Relaxed structures: amorphous Ge35Ga20Sb15Te30

A learned potential made each cell by melting and quenching, and DFT then relaxed it at 0 K.

A cell of the glass, with its volume free (Ga19Ge34Sb15Te29), relaxed in r2SCAN+rVV10:
97
Lattice="14.1826 0 0 0 14.1826 0 0 0 14.1826" pbc="T T T"
Te 12.709 6.668 0.42
Te 9.105 4.288 0.638
Te 9.828 11.545 0.592
Te 6.806 0.972 0.746
Te 6.296 10.704 0.664
Ga 6.548 8.04 1.185
Ga 9.329 1.748 1.268
Sb 2.814 5.005 1.425
Te 2.71 1.344 1.503
Ge 4.209 7.245 1.494
Te 1.543 9.863 1.669
Ga 2.532 12.597 1.658
Te 13.076 2.718 1.796
Te 8.977 7.903 2.144
Ge 12.498 0.097 2.163
Ge 4.865 12.115 2.411
Ga 8.963 5.453 3.024
Ga 13.176 6.551 2.967
Ga 6.474 13.804 2.994
Ge 10.278 0.546 3.237
Ge 0.401 13.343 3.181
Ge 3.282 8.607 3.297
Ge 1.168 5.516 3.494
Te 13.048 9.18 3.607
Sb 5.034 3.441 3.758
Ge 1.642 1.177 3.934
Sb 8.689 12.664 3.872
Ga 4.742 10.376 4.016
Te 11.289 5.288 4.384
Sb 10.333 9.69 4.45
Ge 7.382 4.425 4.629
Ge 5.597 1.072 4.719
Ge 0.913 3.393 4.796
Te 7.042 9.703 5.135
Sb 2.401 7.089 5.265
Ge 10.622 1.698 5.357
Ge 13.623 12.591 5.405
Ge 3.404 0.378 5.537
Sb 3.164 11.89 5.579
Ga 10.764 7.483 5.848
Ga 0.326 8.665 5.806
Ge 12.948 2.531 5.928
Sb 6.401 6.52 5.989
Sb 3.325 3.828 6.141
Ge 8.678 3.006 6.194
Ge 0.883 10.96 6.515
Ge 8.158 13.274 6.462
Sb 11.443 11.555 6.552
Ge 6.999 1.264 6.71
Te 13.945 0.354 7.123
Ge 10.398 14.02 7.077
Ge 7.017 11.202 7.285
Te 8.809 6.867 7.517
Te 12.785 7.689 7.592
Ge 4.605 11.369 7.692
Sb 3.123 1.582 7.946
Ga 4.885 5.302 7.95
Te 12.373 3.967 8.087
Ga 9.595 4.262 8.1
Te 4.382 8.789 8.395
Ge 5.713 1.852 8.714
Ge 12.125 10.091 8.807
Te 2.402 5.462 9.109
Te 0.585 10.818 9.125
Te 9.989 0.889 9.509
Sb 7.159 9.533 9.505
Ge 6.138 4.118 9.768
Sb 3.723 12.609 9.798
Ge 12.878 12.724 9.992
Ga 12.25 2.127 10.149
Te 9.257 11.652 10.3
Ge 5.676 0.172 10.488
Sb 8.709 4.354 10.618
Te 0.156 0.635 10.694
Ge 2.482 3.245 10.895
Ge 3.757 7.013 10.88
Ge 8.37 7.117 11.023
Ge 5.509 10.991 11.05
Sb 12.478 4.28 11.636
Ge 7.195 12.71 11.594
Te 10.692 8.032 11.698
Te 4.76 4.164 12.1
Te 1.445 7.762 12.114
Sb 3.86 1.178 12.21
Ga 10.531 10.555 12.377
Te 13.034 11.508 12.509
Ge 0.696 3.6 12.642
Te 6.56 7.171 12.855
Te 10.359 0.945 13.037
Ga 4.323 10.407 13.062
Te 2.782 12.6 13.148
Ga 8.33 13.427 13.609
Ga 0.98 5.751 13.81
Ge 0.385 1.427 13.987
Ga 3.054 8.657 14.024
Ga 11.683 4.213 14.162
Ga 11.902 13.274 14.172

A cell of the glass, with its volume free (Ga21Ge36Sb15Te31), relaxed in r2SCAN+rVV10:
103
Lattice="14.4437 0 0 0 14.4437 0 0 0 14.4437" pbc="T T T"
Te 0.486 7.606 0.099
Ga 12.897 14.35 0.088
Ga 8.796 9.901 0.397
Ga 2.541 14.05 0.408
Ga 6.161 12.422 0.582
Te 1.365 3.535 0.74
Ge 8.26 6.156 0.831
Ga 5.981 5.327 1.265
Te 6.658 0.452 1.443
Sb 11.246 4.883 1.441
Te 4.204 7.239 1.561
Ga 1.954 5.972 1.692
Ge 13.483 3.36 2.128
Sb 12.001 8.458 2.075
Sb 13.556 0.684 2.516
Ge 9.558 9.325 2.639
Sb 1.439 10.156 2.608
Te 5.568 10.642 2.6
Sb 13.14 11.062 2.602
Ge 1.678 14.293 2.765
Ge 8.051 7.436 3.047
Te 9.879 12.965 3.195
Te 6.371 3.773 3.34
Te 3.344 1.867 3.471
Ga 5.37 0.093 3.732
Te 10.268 2.448 3.802
Ge 1.416 6.079 4.071
Ga 11.474 0.221 4.265
Ge 14.207 4.272 4.33
Ge 6.597 8.857 4.445
Ge 4.547 12.33 4.377
Ga 12.666 7.774 4.536
Ge 0.624 8.426 4.55
Ga 9.719 10.807 4.596
Sb 1.867 12.268 4.56
Sb 4.013 8.44 5.111
Sb 8.958 6.122 5.248
Sb 12.107 5.303 5.506
Ge 8.431 3.083 5.615
Ge 5.233 4.577 5.555
Ge 3.256 5.949 5.666
Ge 11.252 9.292 5.815
Sb 6.697 0.874 5.943
Ge 4.423 2.281 6.007
Ge 7.717 10.514 5.99
Sb 0.042 2.242 6.214
Te 13.172 14.124 6.26
Ge 5.665 11.708 6.529
Ge 6.776 6.103 6.785
Ga 0.586 9.168 6.912
Ge 9.891 7.807 7.233
Te 12.861 10.74 7.324
Ge 4.416 9.799 7.444
Te 9.823 13.085 7.384
Sb 2.457 1.338 7.52
Ge 13.118 5.697 7.94
Te 2.206 10.967 7.928
Sb 9.867 3.069 7.951
Ge 8.028 9.158 8.04
Ge 5.996 13.688 7.994
Ge 2.614 5.84 8.097
Ge 0.62 7.227 8.38
Ga 5.931 7.948 8.378
Ge 11.543 0.254 8.628
Ge 7.944 4.846 8.593
Sb 13.574 3.218 8.787
Ge 1.786 3.592 8.818
Ge 11.172 6.675 9.12
Ge 8.11 13.594 9.265
Te 5.679 3.822 9.478
Ga 4.472 6.38 9.613
Ga 11.544 10.499 9.671
Ge 9.139 10.068 10.011
Te 9.05 1.45 10.122
Sb 4.213 13.675 10.084
Ge 9.12 6.007 10.43
Ge 12.364 8.378 10.532
Te 5.301 11.134 10.56
Ge 0.316 8.026 10.708
Te 12.07 12.795 10.805
Ga 7.804 11.813 10.967
Te 2.555 2.752 11.16
Te 1.455 10.303 11.516
Ga 8.88 8.17 11.565
Ga 6.44 3.135 11.908
Te 12.831 4.495 12.017
Te 6.006 0.478 12.118
Te 4.04 7.129 12.098
Ge 1.491 6.557 12.305
Ga 14.119 11.986 12.308
Ga 0.952 4.186 12.615
Te 8.712 4.404 12.586
Te 11.244 8.388 12.91
Te 0.652 14.425 12.964
Te 8.412 12.183 13.59
Te 10.636 0.861 13.72
Ga 11.038 3.352 13.707
Te 7.225 8.147 13.667
Te 4.723 3.819 13.833
Te 3.832 11.985 13.937
Ga 12.561 6.366 14.092
Ge 4.542 1.176 14.32
Te 12.375 11.738 14.386

A cell of the glass, with its volume free (Ga19Ge34Sb15Te29), relaxed in r2SCAN+rVV10:
97
Lattice="14.1514 0 0 0 14.1514 0 0 0 14.1514" pbc="T T T"
Ga 2.548 4.453 0.142
Te 0.256 6.008 0.422
Sb 2.573 13.341 0.413
Te 5.303 8.939 0.589
Ga 7.658 7.651 0.853
Te 9.48 9.625 0.883
Ge 1.518 9.7 1.089
Ge 14.117 13.085 1.116
Ga 9.154 3.007 1.26
Te 6.534 3.325 1.373
Ge 6.926 13.133 1.389
Te 13.24 10.685 1.511
Ge 14.099 2.437 1.709
Te 10.527 5.247 1.756
Sb 9.617 12.958 1.815
Ge 2.293 3.027 2.077
Ga 5.45 11.171 2.13
Ga 13.032 4.487 2.191
Ge 2.993 11.389 2.169
Ge 3.356 0.85 2.385
Ga 0.795 7.713 2.373
Sb 5.979 1.076 3.002
Ge 13.796 0.458 3.05
Te 3.97 6.058 3.174
Te 9.696 1.274 3.326
Ga 8.441 9.633 3.379
Te 7.465 7.028 3.456
Sb 12.536 7.758 3.783
Sb 2.736 8.292 4.222
Ge 2.737 4.028 4.335
Ge 6.581 10.897 4.289
Ge 13.008 5.244 4.485
Ga 11.921 0.137 4.6
Sb 1.822 0.475 4.565
Sb 1.919 11.764 4.648
Te 11.364 11.659 4.659
Ge 9.876 8.212 4.754
Ge 4.946 2.925 5.101
Sb 7.493 13.181 5.281
Sb 10.807 4.067 5.393
Ge 0.895 4.988 5.832
Ga 13.69 10.966 5.9
Ge 13.472 8.543 6.115
Te 5.303 9.488 6.191
Ge 1.441 7.346 6.296
Te 6.241 4.951 6.38
Ge 9.497 11.907 6.618
Ga 3.602 11.473 6.731
Sb 9.78 6.364 6.77
Ge 5.419 13.191 6.979
Ge 12.123 0.615 7.058
Te 8.645 1.783 7.123
Ge 9.062 9.549 7.14
Te 4.319 1.451 7.333
Ge 12.008 3.006 7.535
Ge 12.044 7.457 7.874
Ga 6.485 2.873 7.999
Te 0.331 0.237 8.089
Ge 14.103 11.819 8.119
Sb 0.317 3.833 8.184
Ga 6.902 10.029 8.34
Ge 10.685 13.17 8.373
Ga 2.259 7.53 8.621
Te 3.631 5.197 8.864
Ge 5.971 6.597 8.877
Ge 10.761 9.323 8.928
Sb 2.263 10.814 8.98
Ge 10.116 2.834 9.129
Te 6.466 12.605 9.362
Ge 12.978 5.729 9.457
Te 9.636 5.361 9.696
Sb 12.089 11.47 9.854
Ge 8.831 13.782 9.875
Te 5.272 8.933 10.225
Te 2.885 13.134 10.476
Te 6.313 2.97 10.631
Te 0.674 7.215 10.713
Ge 7.189 5.508 10.792
Ga 8.702 1.843 10.946
Sb 9.306 8.419 11.028
Ga 2.501 5.32 11.234
Ge 8.959 12.64 12.092
Te 1.901 2.84 12.152
Te 11.842 3.481 12.199
Te 11.639 7.961 12.513
Ga 3.661 11.651 12.473
Te 1.7 9.936 12.649
Ge 5.872 10.397 12.56
Ga 8.398 10.362 12.616
Te 13.008 13.771 12.943
Te 4.239 5.952 13.047
Te 6.741 13.858 13.009
Ge 9.73 2.157 13.161
Ga 10.62 5.701 13.259
Sb 7.956 5.502 13.357
Ga 13.784 2.196 13.452
Ge 10.401 13.971 13.574

A cell of the glass, with its volume free (Ga21Ge36Sb15Te31), relaxed in r2SCAN+rVV10:
103
Lattice="14.2437 0 0 0 14.2437 0 0 0 14.2437" pbc="T T T"
Ge 2.303 7.047 0.015
Te 11.951 5.488 0.131
Sb 3.143 10.851 0.173
Ge 6.402 8.92 0.404
Ge 11.994 13.251 0.416
Te 3.468 0.62 0.566
Sb 8.716 3.469 0.69
Ge 6.404 1.941 0.899
Ge 0.416 8.137 1.108
Ge 14.163 13.356 1.514
Te 6.309 6.447 1.65
Ge 5.549 12.026 1.736
Sb 1.235 3.368 1.805
Sb 9.791 12.157 1.78
Ga 3.767 6.925 1.95
Ga 1.548 10.047 2.113
Sb 11.885 10.162 2.07
Ga 13.194 4.698 2.4
Te 7.277 14.188 2.366
Te 7.401 10.201 2.548
Ge 5.289 3.349 2.74
Te 11.001 1.204 2.935
Ge 3.239 4.752 3.041
Ge 0.621 0.873 3.06
Ge 9.203 4.735 3.062
Ge 14.068 6.843 3.114
Ge 14.022 11.48 3.092
Ge 2.903 14.13 3.082
Te 9.536 7.344 3.271
Ge 11.309 3.672 3.717
Te 3.452 8.99 3.684
Ge 12.042 8.111 3.76
Ge 7.133 4.125 4.302
Te 4.197 1.705 4.548
Ga 3.502 12.26 4.734
Ga 1.677 7.268 4.763
Ga 6.372 0.269 4.867
Ga 10.176 0.39 5.301
Te 9.757 12.044 5.29
Te 0.108 3.724 5.427
Ge 3.365 5.524 5.418
Ga 14.105 0.862 5.482
Ge 13.247 12.162 5.46
Sb 6.034 6.294 5.602
Te 5.914 12.113 5.662
Te 7.985 2.043 5.936
Sb 12.615 9.53 5.975
Ge 1.475 11.547 5.968
Ge 11.772 3.603 6.168
Sb 2.152 14.18 6.727
Ge 11.956 1.163 6.754
Sb 0.519 7.963 7.022
Te 8.57 8.903 7.156
Ga 11.067 8.061 7.448
Sb 3.381 3.934 7.581
Ge 11.514 5.635 7.621
Sb 4.731 9.226 7.643
Ge 0.763 3.697 7.909
Ge 2.119 9.863 8.031
Ge 9.825 11.282 7.999
Ge 6.451 5.617 8.22
Te 5.42 1.188 8.534
Ga 1.713 12.454 8.692
Ge 13.69 5.666 8.773
Te 13.319 12.139 8.96
Te 7.783 12.683 9.037
Ge 12.517 0.394 9.051
Ge 8.106 7.246 9.228
Te 9.247 2.799 9.328
Ga 6.692 3.357 9.27
Ge 4.796 7.102 9.278
Ga 0.207 1.877 9.474
Ga 6.004 10.824 9.465
Te 2.626 5.726 9.701
Ge 10.23 6.048 9.754
Te 11.496 8.395 10.151
Te 3.743 12.129 10.538
Te 12.93 3.716 10.716
Te 1.176 9.418 10.708
Ga 4.449 0.431 10.784
Ga 13.867 7.198 10.756
Ga 10.847 0.155 10.918
Ge 7.26 9.018 10.894
Te 2.117 1.6 11.365
Ge 9.668 4.317 11.419
Te 10.394 11.731 11.365
Te 5.799 3.622 11.814
Ga 3.136 4.043 11.817
Te 5.18 7.657 11.843
Ga 13.921 5.438 12.536
Te 8.714 0.823 12.565
Ga 2.848 8.829 12.676
Ge 6.032 0.584 12.844
Sb 12.948 11.569 12.756
Te 12.446 1.099 13.024
Sb 7.715 5.415 13.001
Te 8.692 8.861 13.153
Ga 10.88 3.26 13.326
Te 6.318 12.12 13.305
Ga 8.941 12.463 13.475
Sb 1.549 13.043 13.625
Ge 1.726 4.769 13.668
Sb 12.501 8.862 13.878

A cell of the glass, with its volume free (Ga19Ge34Sb15Te29), relaxed in r2SCAN+rVV10:
97
Lattice="14.1727 0 0 0 14.1727 0 0 0 14.1727" pbc="T T T"
Te 1.098 3.194 0.291
Sb 7.492 1.436 0.356
Te 10.375 4.729 0.513
Ge 7.842 4.062 0.604
Ge 6.478 8.685 0.897
Te 10.509 9.122 0.866
Ge 11.458 0.072 1.09
Sb 2.445 10.352 1.157
Ge 13.276 12.617 1.296
Te 14.123 6.755 1.486
Ga 9.151 13.828 1.875
Ga 12.568 10.458 2.013
Te 3.162 13.994 2.155
Ge 0.421 9.146 2.419
Te 7.479 11.936 2.372
Sb 11.538 2.271 2.723
Te 4.532 5.673 2.738
Ga 7.093 4.995 2.813
Ge 11.296 6.702 2.804
Ge 1.377 3.334 2.924
Ga 0.655 13.648 2.943
Sb 3.894 2.521 3.176
Te 8.42 7.193 3.47
Ge 13.94 1.639 3.677
Ga 0.609 5.519 3.737
Te 4.764 9.88 3.874
Te 10.173 0.31 4.362
Te 11.406 10.943 4.367
Ge 4.078 7.482 4.616
Te 12.335 5.039 4.73
Ge 12.029 8.288 4.668
Ge 0.257 8.919 4.876
Te 5.737 13.634 5.027
Te 7.78 3.528 5.114
Te 1.689 12.618 5.217
Ge 1.748 7.079 5.27
Ga 7.922 0.886 5.675
Ga 13.721 11.078 5.757
Ge 3.816 2.705 5.887
Ga 5.975 11.068 5.886
Ga 7.895 7.61 5.991
Ge 14.128 2.078 6.105
Te 8.407 10.173 6.357
Ge 5.723 4.094 6.696
Te 5.454 6.818 6.839
Ge 1.769 3.685 6.866
Ge 11.627 7.838 7.073
Ge 0.533 14.071 7.093
Ga 4.574 0.688 7.157
Te 9.634 6.086 7.318
Te 11.859 2.771 7.383
Ga 1.82 6.111 7.462
Ge 13.327 12.197 7.976
Sb 8.355 14.118 8.128
Te 4.956 11.082 8.299
Ge 2.457 0.422 8.446
Te 13.546 6.565 8.443
Te 11.269 9.778 8.791
Te 1.17 10.699 8.891
Ge 6.135 1.04 9.011
Ge 10.577 1.06 9.087
Ge 6.058 3.494 9.119
Sb 7.597 11.076 9.289
Sb 1.857 2.883 9.401
Ga 13.369 3.841 9.424
Sb 3.125 6.837 9.743
Ga 8.862 6.463 9.79
Ga 12.265 13.514 9.794
Ga 13.595 9.006 10.023
Te 6.953 8.229 10.193
Ga 4.024 4.35 10.258
Ge 7.936 4.335 10.472
Sb 2.853 13.14 10.577
Ge 9.844 2.804 10.76
Te 11.131 6.81 11.121
Ge 5.26 0.171 11.204
Sb 13.433 1.247 11.362
Te 3.381 10.195 11.547
Sb 12.049 4.047 11.735
Te 1.168 6.171 11.746
Te 6.294 12.04 11.921
Te 11.693 11.96 11.957
Sb 8.856 0.734 12.081
Ge 13.708 8.249 12.428
Ge 1.26 14.09 12.466
Ge 4.462 4.134 12.674
Ge 6.791 4.825 12.656
Ge 11.368 0.321 12.853
Sb 7.386 7.385 12.957
Ge 1.154 10.081 13.037
Ga 4.949 1.734 13.161
Ge 14.1 12.179 13.184
Ga 9.969 7.045 13.444
Sb 4.058 8.462 13.863
Ge 2.749 5.574 14.011
Ga 2.749 1.105 14.066
Sb 8.157 10.714 14.149

A cell of the glass, with its volume free (Ga21Ge36Sb15Te31), relaxed in r2SCAN+rVV10:
103
Lattice="14.4701 0 0 0 14.4701 0 0 0 14.4701" pbc="T T T"
Te 10.223 7.809 0.231
Ge 13.684 0.535 0.287
Ge 4.34 13.066 0.318
Ge 7.825 14.225 0.391
Sb 8.318 11.56 0.544
Te 9.478 3.53 0.677
Ge 5.67 11.07 0.737
Sb 4.786 2.544 1.035
Sb 2.635 7.916 1.027
Ge 9.818 0.937 1.11
Ge 2.137 12.884 1.328
Ga 12.052 4.121 1.464
Ge 5.744 0.139 1.605
Ga 2.171 2.313 1.592
Ge 11.692 6.52 1.99
Ga 13.802 10.186 2.002
Te 6.787 6.577 2.104
Te 13.924 7.659 2.641
Ge 13.829 0.551 2.748
Ga 4.654 8.125 2.804
Te 1.728 10.775 2.802
Ga 5.628 4.321 2.861
Te 11.501 11.109 2.942
Te 1.621 4.58 2.976
Sb 1.94 0.244 3.239
Te 5.309 10.63 3.293
Ga 10.12 0.481 3.492
Ge 12.882 2.777 3.469
Ge 12.13 13.56 3.797
Ga 6.094 0.15 4.008
Te 7.22 2.64 4.16
Ge 3.795 4.763 4.435
Ga 8.08 7.028 4.442
Te 10.709 6.675 4.489
Te 8.426 9.646 4.552
Te 8.358 13.398 4.75
Te 10.754 2.526 5.034
Ga 14.45 3.876 5.029
Te 3.255 7.285 4.951
Ge 11.068 9.357 5.347
Sb 4.21 14.054 5.772
Te 0.394 9.802 6.203
Te 1.471 2.048 6.256
Sb 6.593 5.838 6.342
Te 12.853 12.944 6.28
Ga 9.392 0.64 6.625
Ge 3.642 3.568 6.611
Ga 7.187 10.327 6.762
Ge 7.541 2.308 6.853
Te 13.653 5.54 7.095
Ge 5.496 12.121 7.127
Ge 5.133 1.696 7.225
Ga 3.757 7.487 7.569
Ga 14.138 0.483 7.683
Ga 13.519 8.208 7.768
Te 8.517 4.511 7.851
Ge 2.253 9.397 8.006
Ge 10.888 13.67 7.969
Te 6.344 8.052 8.097
Ge 3.1 5.243 8.314
Te 9.099 11.356 8.341
Sb 12.392 2.205 8.461
Te 10.975 8.277 8.483
Sb 7.204 13.461 8.721
Te 3.604 11.475 8.834
Ga 0.769 4.982 9.2
Te 4.125 0.785 9.48
Te 0.154 13.084 9.599
Te 0.43 8.997 9.951
Ga 12.189 14.235 10.097
Ge 14.252 3.028 10.243
Sb 4.777 4.836 10.37
Sb 10.809 5.252 10.922
Te 8.906 1.692 11.025
Ge 0.955 6.632 11.025
Ge 10.908 9.083 11.07
Ge 3.702 2.628 11.32
Sb 6.301 12.817 11.344
Sb 10.885 11.806 11.435
Sb 4.885 8.799 11.537
Te 8.29 8.8 11.596
Ga 1.581 13.968 11.712
Ge 1.371 1.909 11.787
Ga 3.318 6.598 11.753
Ge 12.474 3.447 11.875
Ga 11.417 1.185 11.95
Ge 8.347 11.335 12.311
Ga 3.749 12.971 12.346
Ga 9.053 4.013 12.412
Te 2.77 10.456 12.478
Ge 7.148 0.556 12.623
Ge 11.706 7.189 12.558
Sb 6.6 4.928 12.73
Ge 5.556 2.479 12.967
Sb 14.223 6.818 13.424
Te 13.711 10.842 13.873
Ge 0.566 13.15 13.919
Ge 13.514 4.241 13.955
Ge 0.69 2.459 14.102
Ge 4.524 9.184 14.119
Ge 11.228 11.918 14.11
Ge 11.449 14.45 14.051
Te 3.198 5.49 14.16
